Relaxed structures: Fm-3m NdSb(100) on R-3m CuInO2(01-12)

2 cells of NdSb(100) on 2 of CuInO2(01-12), with [010] along [01-1-1]; the film is strained by +3.3% and −4.6% in the plane and +0.5% along its normal. The learned potential PET-MAD placed the film on the substrate, for up to three pairs of terminations. DFT then relaxed up to 6 Å on each side of the interface, with the rest of the substrate held and the rest of the film rigid, and the same atoms of each slab alone.

The interface (18 Cu, 18 In, 8 Nd, 36 O and 8 Sb atoms), relaxed in r2SCAN+rVV10:
88
Lattice="0 6.0915 0 -6.5986 0 0 0 0 48" pbc="T T F"
O -3.299 0.641 6.528
O 0 0.641 6.528
In -4.949 1.771 7.129
In -1.65 1.771 7.129
Cu -3.299 5.005 7.125
Cu 0 5.005 7.125
O -6.598 3.211 7.552
O -3.299 3.211 7.552
O -4.949 1.597 9.277
O -1.65 1.597 9.277
In -3.3 2.924 9.74
In 0 2.924 9.74
Cu -4.947 5.954 9.84
Cu -1.647 5.954 9.84
O -4.949 4.205 10.335
O -1.65 4.205 10.335
O -3.299 2.47 11.887
O 0 2.47 11.887
Cu -3.299 0.731 12.46
Cu 0 0.731 12.46
In -4.949 3.776 12.46
In -1.65 3.776 12.46
O -3.299 5.083 13.033
O 0 5.083 13.033
O -4.949 3.364 14.601
O -1.65 3.364 14.601
Cu -4.949 1.624 15.174
Cu -1.65 1.624 15.174
In -3.299 4.67 15.174
In 0 4.67 15.174
O -4.949 5.976 15.747
O -1.65 5.976 15.747
O -3.299 4.257 17.315
O 0 4.257 17.315
Cu -3.299 2.518 17.888
Cu 0 2.518 17.888
In -4.949 5.563 17.888
In -1.65 5.563 17.888
O -3.299 0.778 18.461
O 0 0.778 18.461
O -4.949 5.151 20.029
O -1.65 5.151 20.029
In -3.299 0.365 20.602
In 0 0.365 20.602
Cu -4.949 3.411 20.602
Cu -1.65 3.411 20.602
O -4.949 1.672 21.174
O -1.65 1.672 21.174
O -3.299 6.044 22.743
O 0 6.044 22.743
In -4.949 1.259 23.316
In -1.65 1.259 23.316
Cu -3.299 4.304 23.316
Cu 0 4.304 23.316
O -3.299 2.565 23.889
O 0 2.565 23.889
O -4.949 0.857 25.44
O -1.65 0.83 25.469
In -6.579 2.161 26.02
In -3.319 2.161 26.021
Cu -4.949 5.224 26.036
Cu -1.65 5.182 26.053
O -1.649 3.413 26.57
O -4.949 3.503 26.627
O -6.475 1.707 28.149
O -3.422 1.707 28.15
Cu -3.229 6.032 28.611
Cu -0.069 6.032 28.611
In -1.649 2.796 28.675
In -4.948 3.3 28.794
O -3.057 4.328 29.22
O -0.241 4.328 29.22
Nd -1.647 4.58 31.277
Sb -1.646 1.514 31.454
Nd -4.944 1.214 31.646
Sb -4.946 4.238 31.684
Sb -4.944 1.302 34.738
Nd -1.644 1.355 34.693
Sb -1.644 4.407 34.701
Nd -4.943 4.351 34.774
Nd -4.942 1.317 37.926
Sb -1.648 1.319 37.892
Sb -4.947 4.364 37.892
Nd -1.643 4.362 37.926
Nd -1.646 1.324 41.074
Nd -4.945 4.37 41.074
Sb -4.944 1.324 41.283
Sb -1.645 4.37 41.283

The strained slab of Fm-3m NdSb(100) alone (8 Nd and 8 Sb atoms), relaxed in r2SCAN+rVV10:
16
Lattice="0 6.0915 0 -6.5986 0 0 0 0 23.04" pbc="T T F"
Sb -1.645 1.317 6.688
Sb -4.945 4.362 6.688
Nd -4.944 1.316 6.883
Nd -1.645 4.362 6.883
Nd -1.645 1.311 9.935
Nd -4.945 4.357 9.935
Sb -4.945 1.311 9.991
Sb -1.646 4.357 9.991
Sb -1.649 1.306 13.134
Sb -4.949 4.352 13.134
Nd -4.943 1.304 13.167
Nd -1.644 4.35 13.167
Nd -1.647 1.312 16.315
Nd -4.947 4.357 16.315
Sb -4.946 1.312 16.525
Sb -1.647 4.357 16.525
